Relaxed structures from a DFT study of an adlayer of CO on Hf/N-terminated HfN(100)

They can include metastable forms and reference structures, such as a clean host or a free molecule. Learned potentials proposed many of the starting structures, and made any amorphous part.

A slab (CHf40N40O), relaxed in rev-vdW-DF2 with the first 40 atoms held:
82
Lattice="10.1277 0 0 0 10.1277 0 0 0 25" pbc="T T F"
N 0.01 0 6
Hf 5.074 0 6
N 3.048 1.013 6
Hf 8.112 1.013 6
Hf 1.023 2.026 6
N 6.087 2.026 6
Hf 4.061 3.038 6
N 9.125 3.038 6
N 2.035 4.051 6
Hf 7.099 4.051 6
Hf 0.01 5.064 6
N 5.074 5.064 6
Hf 3.048 6.077 6
N 8.112 6.077 6
N 1.023 7.089 6
Hf 6.087 7.089 6
N 4.061 8.102 6
Hf 9.125 8.102 6
Hf 2.035 9.115 6
N 7.099 9.115 6
Hf 0.01 0 8.265
N 5.074 0 8.265
Hf 3.048 1.013 8.265
N 8.112 1.013 8.265
N 1.023 2.026 8.265
Hf 6.087 2.026 8.265
N 4.061 3.038 8.265
Hf 9.125 3.038 8.265
Hf 2.035 4.051 8.265
N 7.099 4.051 8.265
N 0.01 5.064 8.265
Hf 5.074 5.064 8.265
N 3.048 6.077 8.265
Hf 8.112 6.077 8.265
Hf 1.023 7.089 8.265
N 6.087 7.089 8.265
Hf 4.061 8.102 8.265
N 9.125 8.102 8.265
N 2.035 9.115 8.265
Hf 7.099 9.115 8.265
Hf 8.125 1.038 10.543
Hf 0.998 2.038 10.543
Hf 4.061 3.038 10.523
N 9.125 3.038 10.521
Hf 7.124 4.038 10.543
Hf 10.125 5.039 10.543
Hf 3.045 6.081 10.524
Hf 6.082 7.086 10.524
N 4.061 8.102 10.546
Hf 9.125 8.102 10.523
Hf 2.04 9.118 10.524
Hf 5.077 10.123 10.524
N 0.01 0.002 10.566
N 3.043 1.019 10.558
N 6.088 2.025 10.566
N 2.034 4.051 10.566
N 5.079 5.058 10.558
N 8.112 6.075 10.566
N 1.017 7.084 10.558
N 7.105 9.12 10.558
Hf 0.011 -0.001 12.72
Hf 3.052 1.01 12.708
Hf 6.086 2.025 12.72
Hf 2.036 4.052 12.72
Hf 5.07 5.067 12.708
Hf 8.111 6.077 12.72
Hf 1.026 7.093 12.708
Hf 4.061 8.102 12.706
Hf 7.096 9.111 12.708
N 8.095 0.975 12.823
N 1.06 2.009 12.823
N 4.061 3.038 12.846
Hf 9.125 3.038 12.835
N 7.062 4.068 12.823
N 0.027 5.101 12.823
N 3.044 6.078 12.849
N 6.085 7.085 12.85
N 9.125 8.102 12.846
N 2.037 9.119 12.849
N 5.078 10.126 12.849
C 9.126 3.035 15.071
O 9.126 3.032 16.233

A slab (CHf40N40O), relaxed in rev-vdW-DF2 with the first 40 atoms held:
82
Lattice="10.1277 0 0 0 10.1277 0 0 0 25" pbc="T T F"
N 0.01 0 6
Hf 5.074 0 6
N 3.048 1.013 6
Hf 8.112 1.013 6
Hf 1.023 2.026 6
N 6.087 2.026 6
Hf 4.061 3.038 6
N 9.125 3.038 6
N 2.035 4.051 6
Hf 7.099 4.051 6
Hf 0.01 5.064 6
N 5.074 5.064 6
Hf 3.048 6.077 6
N 8.112 6.077 6
N 1.023 7.089 6
Hf 6.087 7.089 6
N 4.061 8.102 6
Hf 9.125 8.102 6
Hf 2.035 9.115 6
N 7.099 9.115 6
Hf 0.01 0 8.265
N 5.074 0 8.265
Hf 3.048 1.013 8.265
N 8.112 1.013 8.265
N 1.023 2.026 8.265
Hf 6.087 2.026 8.265
N 4.061 3.038 8.265
Hf 9.125 3.038 8.265
Hf 2.035 4.051 8.265
N 7.099 4.051 8.265
N 0.01 5.064 8.265
Hf 5.074 5.064 8.265
N 3.048 6.077 8.265
Hf 8.112 6.077 8.265
Hf 1.023 7.089 8.265
N 6.087 7.089 8.265
Hf 4.061 8.102 8.265
N 9.125 8.102 8.265
N 2.035 9.115 8.265
Hf 7.099 9.115 8.265
Hf 5.083 0 10.532
Hf 8.128 1.032 10.529
Hf 1.021 2.059 10.535
Hf 4.044 3.05 10.533
Hf 7.118 4.04 10.531
Hf 0.027 5.033 10.537
Hf 3.034 6.056 10.53
Hf 6.072 7.092 10.526
N 4.048 8.096 10.549
Hf 9.119 8.1 10.515
Hf 2.038 9.113 10.519
N 7.111 9.122 10.547
N 0.014 0.001 10.559
N 3.049 1.014 10.568
N 6.084 2.027 10.568
N 9.116 3.036 10.577
N 2.047 4.053 10.556
N 5.079 5.063 10.567
N 8.109 6.076 10.559
N 1.019 7.085 10.57
Hf 3.061 1.002 12.715
Hf 6.108 2.021 12.714
Hf 5.054 5.07 12.714
Hf 8.095 6.086 12.704
Hf 1.027 7.091 12.715
Hf 4.074 8.113 12.7
Hf 7.082 9.107 12.697
Hf 0 10.119 12.704
N 8.118 1.012 12.828
N 1.041 1.907 12.752
N 4.085 3.036 12.827
N 7.092 4.052 12.828
N 10.076 5.166 12.754
N 3.054 6.085 12.826
N 9.121 8.103 12.838
N 2.034 9.108 12.843
N 5.08 0.011 12.863
Hf 9.212 3.069 12.861
Hf 1.965 4.025 12.87
N 6.077 7.084 12.854
C 0.725 3.61 14.615
O 9.794 3.259 15.118

A slab (CHf40N40O), relaxed in rev-vdW-DF2 with the first 40 atoms held:
82
Lattice="10.1277 0 0 0 10.1277 0 0 0 25" pbc="T T F"
N 0.01 0 6
Hf 5.074 0 6
N 3.048 1.013 6
Hf 8.112 1.013 6
Hf 1.023 2.026 6
N 6.087 2.026 6
Hf 4.061 3.038 6
N 9.125 3.038 6
N 2.035 4.051 6
Hf 7.099 4.051 6
Hf 0.01 5.064 6
N 5.074 5.064 6
Hf 3.048 6.077 6
N 8.112 6.077 6
N 1.023 7.089 6
Hf 6.087 7.089 6
N 4.061 8.102 6
Hf 9.125 8.102 6
Hf 2.035 9.115 6
N 7.099 9.115 6
Hf 0.01 0 8.265
N 5.074 0 8.265
Hf 3.048 1.013 8.265
N 8.112 1.013 8.265
N 1.023 2.026 8.265
Hf 6.087 2.026 8.265
N 4.061 3.038 8.265
Hf 9.125 3.038 8.265
Hf 2.035 4.051 8.265
N 7.099 4.051 8.265
N 0.01 5.064 8.265
Hf 5.074 5.064 8.265
N 3.048 6.077 8.265
Hf 8.112 6.077 8.265
Hf 1.023 7.089 8.265
N 6.087 7.089 8.265
Hf 4.061 8.102 8.265
N 9.125 8.102 8.265
N 2.035 9.115 8.265
Hf 7.099 9.115 8.265
N 3.06 1.02 10.547
Hf 8.115 1.011 10.519
Hf 1.032 2.026 10.532
Hf 4.077 3.057 10.529
Hf 7.098 4.085 10.535
Hf 10.121 5.076 10.534
Hf 3.067 6.066 10.531
Hf 6.104 7.059 10.537
Hf 9.111 8.082 10.53
Hf 2.022 9.118 10.526
Hf 5.068 10.125 10.515
N 10.125 10.122 10.549
N 6.091 2.026 10.559
N 9.126 3.04 10.568
N 2.033 4.052 10.568
N 5.065 5.062 10.577
N 8.124 6.078 10.556
N 1.028 7.088 10.567
N 4.058 8.101 10.559
N 7.095 9.111 10.57
Hf 0.023 0.011 12.7
Hf 3.032 1.005 12.698
Hf 6.077 2.017 12.704
Hf 9.137 3.028 12.715
Hf 2.057 4.046 12.714
Hf 1.003 7.096 12.714
Hf 4.044 8.111 12.704
Hf 7.104 9.116 12.715
N 5.071 0.001 12.838
N 8.111 1.006 12.843
N 4.067 3.037 12.828
N 7.118 3.933 12.752
N 0.034 5.062 12.828
N 3.041 6.078 12.828
N 6.026 7.192 12.754
N 9.13 8.111 12.827
N 1.029 2.036 12.863
Hf 5.161 5.095 12.861
Hf 8.042 6.051 12.87
N 2.026 9.109 12.854
C 6.802 5.636 14.617
O 5.744 5.285 15.119

A slab (C4Hf40N40O4), relaxed in rev-vdW-DF2 with the first 40 atoms held:
88
Lattice="10.1277 0 0 0 10.1277 0 0 0 25" pbc="T T F"
N 0.01 0 6
Hf 5.074 0 6
N 3.048 1.013 6
Hf 8.112 1.013 6
Hf 1.023 2.026 6
N 6.087 2.026 6
Hf 4.061 3.038 6
N 9.125 3.038 6
N 2.035 4.051 6
Hf 7.099 4.051 6
Hf 0.01 5.064 6
N 5.074 5.064 6
Hf 3.048 6.077 6
N 8.112 6.077 6
N 1.023 7.089 6
Hf 6.087 7.089 6
N 4.061 8.102 6
Hf 9.125 8.102 6
Hf 2.035 9.115 6
N 7.099 9.115 6
Hf 0.01 0 8.265
N 5.074 0 8.265
Hf 3.048 1.013 8.265
N 8.112 1.013 8.265
N 1.023 2.026 8.265
Hf 6.087 2.026 8.265
N 4.061 3.038 8.265
Hf 9.125 3.038 8.265
Hf 2.035 4.051 8.265
N 7.099 4.051 8.265
N 0.01 5.064 8.265
Hf 5.074 5.064 8.265
N 3.048 6.077 8.265
Hf 8.112 6.077 8.265
Hf 1.023 7.089 8.265
N 6.087 7.089 8.265
Hf 4.061 8.102 8.265
N 9.125 8.102 8.265
N 2.035 9.115 8.265
Hf 7.099 9.115 8.265
N 3.042 1.008 10.549
Hf 8.128 1.002 10.521
Hf 1.031 1.988 10.538
Hf 4.051 3.023 10.521
Hf 7.099 4.051 10.507
Hf 0.02 5.08 10.521
Hf 3.04 6.115 10.538
N 1.029 7.094 10.549
Hf 6.071 7.1 10.521
N 4.056 8.108 10.549
Hf 9.163 8.111 10.538
N 0.015 10.122 10.549
Hf 5.036 10.119 10.538
N 6.084 2.017 10.568
N 9.134 3.036 10.568
N 2.035 4.051 10.578
N 5.065 5.066 10.568
N 8.114 6.085 10.568
Hf 2.035 9.115 10.567
N 7.099 9.115 10.578
Hf 6.085 2.028 12.709
Hf 9.122 3.037 12.709
Hf 2.035 4.051 12.719
Hf 5.076 5.065 12.709
Hf 8.114 6.074 12.709
Hf 7.099 9.115 12.719
N 5.122 0.019 12.793
N 8.084 1.023 12.812
N 1.003 2.073 12.793
N 4.071 3.066 12.813
N 7.099 4.051 12.837
N 0 5.035 12.812
N 3.068 6.029 12.793
N 6.115 7.08 12.812
N 9.077 8.082 12.793
N 2.035 9.114 12.778
Hf 3.046 1.01 12.856
Hf 1.024 7.091 12.855
Hf 4.059 8.104 12.855
Hf 0.012 10.126 12.855
C 0.024 0.005 15.111
C 3.054 0.982 15.112
C 1.011 7.102 15.111
C 4.042 8.081 15.111
O 0.007 0.015 16.267
O 3.068 0.986 16.267
O 0.995 7.086 16.266
O 4.053 8.058 16.266

A slab (C4Hf40N40O4), relaxed in rev-vdW-DF2 with the first 40 atoms held:
88
Lattice="10.1277 0 0 0 10.1277 0 0 0 25" pbc="T T F"
N 0.01 0 6
Hf 5.074 0 6
N 3.048 1.013 6
Hf 8.112 1.013 6
Hf 1.023 2.026 6
N 6.087 2.026 6
Hf 4.061 3.038 6
N 9.125 3.038 6
N 2.035 4.051 6
Hf 7.099 4.051 6
Hf 0.01 5.064 6
N 5.074 5.064 6
Hf 3.048 6.077 6
N 8.112 6.077 6
N 1.023 7.089 6
Hf 6.087 7.089 6
N 4.061 8.102 6
Hf 9.125 8.102 6
Hf 2.035 9.115 6
N 7.099 9.115 6
Hf 0.01 0 8.265
N 5.074 0 8.265
Hf 3.048 1.013 8.265
N 8.112 1.013 8.265
N 1.023 2.026 8.265
Hf 6.087 2.026 8.265
N 4.061 3.038 8.265
Hf 9.125 3.038 8.265
Hf 2.035 4.051 8.265
N 7.099 4.051 8.265
N 0.01 5.064 8.265
Hf 5.074 5.064 8.265
N 3.048 6.077 8.265
Hf 8.112 6.077 8.265
Hf 1.023 7.089 8.265
N 6.087 7.089 8.265
Hf 4.061 8.102 8.265
N 9.125 8.102 8.265
N 2.035 9.115 8.265
Hf 7.099 9.115 8.265
Hf 8.088 1.027 10.523
Hf 1.051 2.037 10.536
N 6.075 2.026 10.539
N 2.045 4.049 10.536
Hf 7.089 4.032 10.525
Hf 0.031 5.051 10.525
Hf 3.045 6.072 10.539
Hf 6.061 7.107 10.524
N 4.061 8.104 10.537
Hf 9.128 8.099 10.505
Hf 2.075 9.121 10.537
N 0.015 0.003 10.574
Hf 5.057 0.014 10.554
N 3.05 1.013 10.556
Hf 4.051 3.018 10.553
N 9.129 3.035 10.574
N 5.071 5.061 10.588
N 8.106 6.073 10.561
N 1.028 7.093 10.575
N 7.096 9.121 10.578
Hf 0.012 -0.001 12.71
Hf 9.123 3.04 12.72
Hf 5.072 5.066 12.734
Hf 8.114 6.077 12.697
Hf 1.023 7.085 12.721
Hf 7.1 9.116 12.723
N 8.141 0.999 12.816
N 0.978 2.006 12.797
Hf 6.089 2.028 12.839
N 4.078 3.073 12.786
Hf 2.031 4.049 12.834
N 7.111 4.086 12.816
N 10.108 5.075 12.818
N 3.049 6.08 12.795
N 6.119 7.079 12.811
Hf 4.062 8.104 12.834
N 9.128 8.102 12.834
N 1.989 9.101 12.794
N 5.107 10.111 12.787
Hf 3.052 1.014 12.866
C 3.017 1.015 15.117
C 6.076 2.02 15.098
C 2.086 4.086 15.091
C 4.078 8.108 15.093
O 2.126 4.127 16.244
O 4.098 8.1 16.248
O 2.985 1.01 16.272
O 6.082 2.021 16.253

A slab (C4Hf40N40O4), relaxed in rev-vdW-DF2 with the first 40 atoms held:
88
Lattice="10.1277 0 0 0 10.1277 0 0 0 25" pbc="T T F"
N 0.01 0 6
Hf 5.074 0 6
N 3.048 1.013 6
Hf 8.112 1.013 6
Hf 1.023 2.026 6
N 6.087 2.026 6
Hf 4.061 3.038 6
N 9.125 3.038 6
N 2.035 4.051 6
Hf 7.099 4.051 6
Hf 0.01 5.064 6
N 5.074 5.064 6
Hf 3.048 6.077 6
N 8.112 6.077 6
N 1.023 7.089 6
Hf 6.087 7.089 6
N 4.061 8.102 6
Hf 9.125 8.102 6
Hf 2.035 9.115 6
N 7.099 9.115 6
Hf 0.01 0 8.265
N 5.074 0 8.265
Hf 3.048 1.013 8.265
N 8.112 1.013 8.265
N 1.023 2.026 8.265
Hf 6.087 2.026 8.265
N 4.061 3.038 8.265
Hf 9.125 3.038 8.265
Hf 2.035 4.051 8.265
N 7.099 4.051 8.265
N 0.01 5.064 8.265
Hf 5.074 5.064 8.265
N 3.048 6.077 8.265
Hf 8.112 6.077 8.265
Hf 1.023 7.089 8.265
N 6.087 7.089 8.265
Hf 4.061 8.102 8.265
N 9.125 8.102 8.265
N 2.035 9.115 8.265
Hf 7.099 9.115 8.265
N 3.046 1.016 10.546
Hf 8.097 1.052 10.542
Hf 1.017 2.023 10.535
N 6.082 2.022 10.548
Hf 4.072 3.003 10.535
N 9.129 3.032 10.53
Hf 7.114 4.025 10.54
Hf 10.123 5.036 10.524
Hf 3.056 6.102 10.523
Hf 6.061 7.101 10.523
N 4.067 8.109 10.533
Hf 9.13 8.102 10.504
Hf 2.076 9.127 10.541
N 0.01 0 10.581
Hf 5.055 0.005 10.553
N 2.043 4.051 10.578
N 5.073 5.056 10.581
N 8.103 6.079 10.572
N 1.022 7.089 10.571
N 7.101 9.123 10.585
Hf 0.013 0.003 12.723
Hf 2.031 4.047 12.719
Hf 5.072 5.067 12.722
Hf 8.114 6.074 12.712
Hf 1.025 7.089 12.711
Hf 7.097 9.116 12.726
Hf 3.056 1.005 12.847
N 8.125 0.962 12.8
N 1.026 2.022 12.788
Hf 9.117 3.041 12.832
N 4.042 3.084 12.796
N 7.078 4.101 12.803
N 0.026 5.095 12.812
N 3.03 6.044 12.813
N 6.12 7.074 12.812
Hf 4.056 8.101 12.837
N 9.129 8.103 12.832
N 1.986 9.104 12.797
N 5.113 10.115 12.787
Hf 6.09 2.032 12.852
C 3.054 1.004 15.104
C 6.096 2.052 15.108
C 9.127 3.037 15.082
C 4.023 8.095 15.088
O 9.147 3.043 16.238
O 4 8.072 16.243
O 3.036 1.011 16.259
O 6.097 2.067 16.263

A slab (C6Hf40N40O6), relaxed in rev-vdW-DF2 with the first 40 atoms held:
92
Lattice="10.1277 0 0 0 10.1277 0 0 0 25" pbc="T T F"
N 0.01 0 6
Hf 5.074 0 6
N 3.048 1.013 6
Hf 8.112 1.013 6
Hf 1.023 2.026 6
N 6.087 2.026 6
Hf 4.061 3.038 6
N 9.125 3.038 6
N 2.035 4.051 6
Hf 7.099 4.051 6
Hf 0.01 5.064 6
N 5.074 5.064 6
Hf 3.048 6.077 6
N 8.112 6.077 6
N 1.023 7.089 6
Hf 6.087 7.089 6
N 4.061 8.102 6
Hf 9.125 8.102 6
Hf 2.035 9.115 6
N 7.099 9.115 6
Hf 0.01 0 8.265
N 5.074 0 8.265
Hf 3.048 1.013 8.265
N 8.112 1.013 8.265
N 1.023 2.026 8.265
Hf 6.087 2.026 8.265
N 4.061 3.038 8.265
Hf 9.125 3.038 8.265
Hf 2.035 4.051 8.265
N 7.099 4.051 8.265
N 0.01 5.064 8.265
Hf 5.074 5.064 8.265
N 3.048 6.077 8.265
Hf 8.112 6.077 8.265
Hf 1.023 7.089 8.265
N 6.087 7.089 8.265
Hf 4.061 8.102 8.265
N 9.125 8.102 8.265
N 2.035 9.115 8.265
Hf 7.099 9.115 8.265
Hf 8.143 1.024 10.528
Hf 4.026 3.033 10.525
N 9.135 3.037 10.546
Hf 7.124 4.04 10.513
Hf 0.032 5.045 10.542
Hf 3.026 6.096 10.542
Hf 6.062 7.101 10.513
N 4.051 8.104 10.546
Hf 9.16 8.108 10.525
Hf 5.043 10.116 10.528
N 0.018 -0.001 10.559
N 3.04 1.014 10.559
Hf 1.018 2.021 10.558
N 6.082 2.023 10.579
N 2.034 4.051 10.555
N 5.07 5.061 10.58
N 8.116 6.08 10.58
N 1.024 7.09 10.555
Hf 2.04 9.119 10.558
N 7.104 9.117 10.579
Hf 6.088 2.026 12.713
Hf 5.071 5.067 12.714
Hf 8.115 6.074 12.714
Hf 7.098 9.115 12.713
N 5.116 0.021 12.791
N 8.07 0.992 12.791
N 1.028 2.026 12.773
Hf 9.125 3.033 12.844
N 4.103 3.054 12.788
N 7.073 4.064 12.804
N 10.111 5.086 12.776
N 3.075 6.054 12.776
N 6.113 7.077 12.804
Hf 4.061 8.108 12.844
N 9.083 8.086 12.788
N 2.03 9.114 12.773
Hf 0.009 0.002 12.862
Hf 3.049 1.01 12.862
Hf 2.03 4.048 12.854
Hf 1.028 7.092 12.854
C 10.113 0.022 15.127
C 3.07 0.989 15.127
C 9.123 3.053 15.105
C 2.043 4.036 15.122
C 1.014 7.104 15.122
C 4.062 8.087 15.105
O 10.086 0.026 16.28
O 3.095 0.984 16.28
O 9.101 3.074 16.258
O 2.061 4.037 16.274
O 0.997 7.104 16.274
O 4.083 8.065 16.258

A slab (C6Hf40N40O6), relaxed in rev-vdW-DF2 with the first 40 atoms held:
92
Lattice="10.1277 0 0 0 10.1277 0 0 0 25" pbc="T T F"
N 0.01 0 6
Hf 5.074 0 6
N 3.048 1.013 6
Hf 8.112 1.013 6
Hf 1.023 2.026 6
N 6.087 2.026 6
Hf 4.061 3.038 6
N 9.125 3.038 6
N 2.035 4.051 6
Hf 7.099 4.051 6
Hf 0.01 5.064 6
N 5.074 5.064 6
Hf 3.048 6.077 6
N 8.112 6.077 6
N 1.023 7.089 6
Hf 6.087 7.089 6
N 4.061 8.102 6
Hf 9.125 8.102 6
Hf 2.035 9.115 6
N 7.099 9.115 6
Hf 0.01 0 8.265
N 5.074 0 8.265
Hf 3.048 1.013 8.265
N 8.112 1.013 8.265
N 1.023 2.026 8.265
Hf 6.087 2.026 8.265
N 4.061 3.038 8.265
Hf 9.125 3.038 8.265
Hf 2.035 4.051 8.265
N 7.099 4.051 8.265
N 0.01 5.064 8.265
Hf 5.074 5.064 8.265
N 3.048 6.077 8.265
Hf 8.112 6.077 8.265
Hf 1.023 7.089 8.265
N 6.087 7.089 8.265
Hf 4.061 8.102 8.265
N 9.125 8.102 8.265
N 2.035 9.115 8.265
Hf 7.099 9.115 8.265
Hf 8.145 1.022 10.527
Hf 1.001 2.036 10.543
Hf 4.039 3.053 10.511
Hf 7.136 4.063 10.528
Hf 3.028 6.095 10.544
N 8.117 6.079 10.547
Hf 6.082 7.089 10.529
N 4.053 8.098 10.536
Hf 9.143 8.087 10.539
Hf 2.026 9.101 10.542
N 0.014 10.123 10.548
Hf 5.062 10.101 10.515
N 3.042 1.014 10.588
N 6.086 2.025 10.573
N 9.13 3.043 10.553
N 2.031 4.057 10.55
Hf 0.014 5.059 10.556
N 5.074 5.063 10.585
N 1.019 7.087 10.565
N 7.107 9.115 10.586
Hf 3.048 1.013 12.727
Hf 6.089 2.026 12.702
Hf 5.073 5.067 12.725
Hf 7.098 9.112 12.725
Hf 0.008 0.003 12.838
N 5.088 0.031 12.806
N 8.07 0.997 12.793
N 1.057 2.007 12.78
N 4.088 3.029 12.806
N 7.056 4.036 12.786
Hf 2.03 4.053 12.845
N 0.011 5.071 12.771
N 3.075 6.058 12.778
Hf 8.116 6.071 12.839
N 6.089 7.083 12.79
Hf 4.062 8.104 12.826
N 9.095 8.121 12.777
N 2.048 9.145 12.783
Hf 9.127 3.037 12.86
Hf 1.027 7.093 12.874
C 0.019 0.018 15.111
C 9.098 3.055 15.114
C 2.015 4.018 15.115
C 8.102 6.097 15.11
C 1.044 7.082 15.133
C 4.095 8.075 15.091
O 4.13 8.055 16.244
O 0.028 0.026 16.263
O 9.068 3.055 16.269
O 2.024 3.987 16.267
O 8.075 6.123 16.261
O 1.053 7.08 16.287

A slab (C6Hf40N40O6), relaxed in rev-vdW-DF2 with the first 40 atoms held:
92
Lattice="10.1277 0 0 0 10.1277 0 0 0 25" pbc="T T F"
N 0.01 0 6
Hf 5.074 0 6
N 3.048 1.013 6
Hf 8.112 1.013 6
Hf 1.023 2.026 6
N 6.087 2.026 6
Hf 4.061 3.038 6
N 9.125 3.038 6
N 2.035 4.051 6
Hf 7.099 4.051 6
Hf 0.01 5.064 6
N 5.074 5.064 6
Hf 3.048 6.077 6
N 8.112 6.077 6
N 1.023 7.089 6
Hf 6.087 7.089 6
N 4.061 8.102 6
Hf 9.125 8.102 6
Hf 2.035 9.115 6
N 7.099 9.115 6
Hf 0.01 0 8.265
N 5.074 0 8.265
Hf 3.048 1.013 8.265
N 8.112 1.013 8.265
N 1.023 2.026 8.265
Hf 6.087 2.026 8.265
N 4.061 3.038 8.265
Hf 9.125 3.038 8.265
Hf 2.035 4.051 8.265
N 7.099 4.051 8.265
N 0.01 5.064 8.265
Hf 5.074 5.064 8.265
N 3.048 6.077 8.265
Hf 8.112 6.077 8.265
Hf 1.023 7.089 8.265
N 6.087 7.089 8.265
Hf 4.061 8.102 8.265
N 9.125 8.102 8.265
N 2.035 9.115 8.265
Hf 7.099 9.115 8.265
Hf 8.115 1.017 10.526
Hf 1.009 2.06 10.53
N 9.117 3.041 10.543
Hf 4.048 3.067 10.526
N 2.037 4.06 10.545
Hf 7.115 4.077 10.541
Hf 0.009 5.039 10.544
Hf 3.071 6.066 10.544
N 4.061 8.092 10.548
Hf 9.084 8.09 10.528
Hf 2.057 9.106 10.511
N 7.099 9.114 10.545
Hf 5.09 10.09 10.531
N 3.052 1.016 10.581
N 6.083 2.029 10.587
N 5.081 5.064 10.558
N 8.112 6.076 10.556
N 1.019 7.088 10.59
Hf 6.078 7.09 10.559
N 0.014 10.123 10.58
Hf 0.006 0.003 12.714
Hf 3.049 1.012 12.715
Hf 6.092 2.027 12.724
Hf 1.024 7.087 12.727
N 5.058 0.047 12.788
N 8.11 1.011 12.782
N 1.038 1.982 12.794
N 4.079 2.998 12.794
Hf 9.134 3.043 12.837
Hf 2.035 4.045 12.841
N 7.082 4.02 12.772
N 0.021 5.104 12.78
N 3.016 6.092 12.777
N 6.092 7.081 12.777
Hf 4.069 8.104 12.85
N 9.169 8.117 12.786
N 2.008 9.129 12.804
Hf 7.094 9.11 12.844
Hf 5.067 5.07 12.861
Hf 8.107 6.076 12.858
C 9.108 3.018 15.099
C 2.015 4.045 15.104
C 5.067 5.075 15.126
C 8.135 6.081 15.124
C 4.089 8.117 15.111
C 7.104 9.115 15.106
O 9.086 2.986 16.252
O 2.005 4.044 16.257
O 5.067 5.067 16.279
O 8.165 6.086 16.276
O 4.083 8.135 16.264
O 7.12 9.137 16.259

A slab (C6Hf40N40O6), relaxed in rev-vdW-DF2 with the first 40 atoms held:
92
Lattice="10.1277 0 0 0 10.1277 0 0 0 25" pbc="T T F"
N 0.01 0 6
Hf 5.074 0 6
N 3.048 1.013 6
Hf 8.112 1.013 6
Hf 1.023 2.026 6
N 6.087 2.026 6
Hf 4.061 3.038 6
N 9.125 3.038 6
N 2.035 4.051 6
Hf 7.099 4.051 6
Hf 0.01 5.064 6
N 5.074 5.064 6
Hf 3.048 6.077 6
N 8.112 6.077 6
N 1.023 7.089 6
Hf 6.087 7.089 6
N 4.061 8.102 6
Hf 9.125 8.102 6
Hf 2.035 9.115 6
N 7.099 9.115 6
Hf 0.01 0 8.265
N 5.074 0 8.265
Hf 3.048 1.013 8.265
N 8.112 1.013 8.265
N 1.023 2.026 8.265
Hf 6.087 2.026 8.265
N 4.061 3.038 8.265
Hf 9.125 3.038 8.265
Hf 2.035 4.051 8.265
N 7.099 4.051 8.265
N 0.01 5.064 8.265
Hf 5.074 5.064 8.265
N 3.048 6.077 8.265
Hf 8.112 6.077 8.265
Hf 1.023 7.089 8.265
N 6.087 7.089 8.265
Hf 4.061 8.102 8.265
N 9.125 8.102 8.265
N 2.035 9.115 8.265
Hf 7.099 9.115 8.265
Hf 5.084 0.028 10.546
N 3.053 1.009 10.55
Hf 8.082 0.995 10.53
Hf 1.059 2.036 10.526
Hf 7.064 4.041 10.526
Hf 0.04 5.082 10.53
N 5.069 5.068 10.55
Hf 3.039 6.049 10.546
N 1.028 7.093 10.536
Hf 6.088 7.097 10.528
Hf 9.125 8.102 10.531
Hf 2.034 9.107 10.528
N 7.094 9.112 10.536
N 0.011 0.007 10.586
N 6.083 2.03 10.555
Hf 4.061 3.038 10.558
N 9.125 3.038 10.582
N 2.04 4.047 10.555
N 8.112 6.07 10.586
N 4.061 8.102 10.595
Hf 9.125 3.038 12.713
Hf 8.111 6.081 12.726
Hf 4.062 8.102 12.737
Hf 0.012 10.123 12.726
Hf 3.051 1.02 12.844
N 8.156 1.031 12.793
N 0.979 2.009 12.786
N 4.062 3.038 12.775
N 7.144 4.068 12.786
N 10.095 5.046 12.793
Hf 5.072 5.056 12.844
N 3.068 6.109 12.778
Hf 1.022 7.084 12.825
N 6.082 7.086 12.789
N 9.126 8.102 12.791
N 2.041 9.119 12.789
Hf 7.102 9.121 12.825
N 5.056 10.095 12.778
Hf 6.087 2.021 12.863
Hf 2.037 4.055 12.863
C 3.054 1.029 15.115
C 6.109 2.018 15.119
C 2.018 4.057 15.119
C 5.072 5.046 15.115
C 1.045 7.103 15.091
C 7.109 9.107 15.091
O 1.06 7.129 16.244
O 7.121 9.087 16.244
O 3.05 1.018 16.268
O 6.138 2.018 16.273
O 1.991 4.056 16.273
O 5.08 5.056 16.267
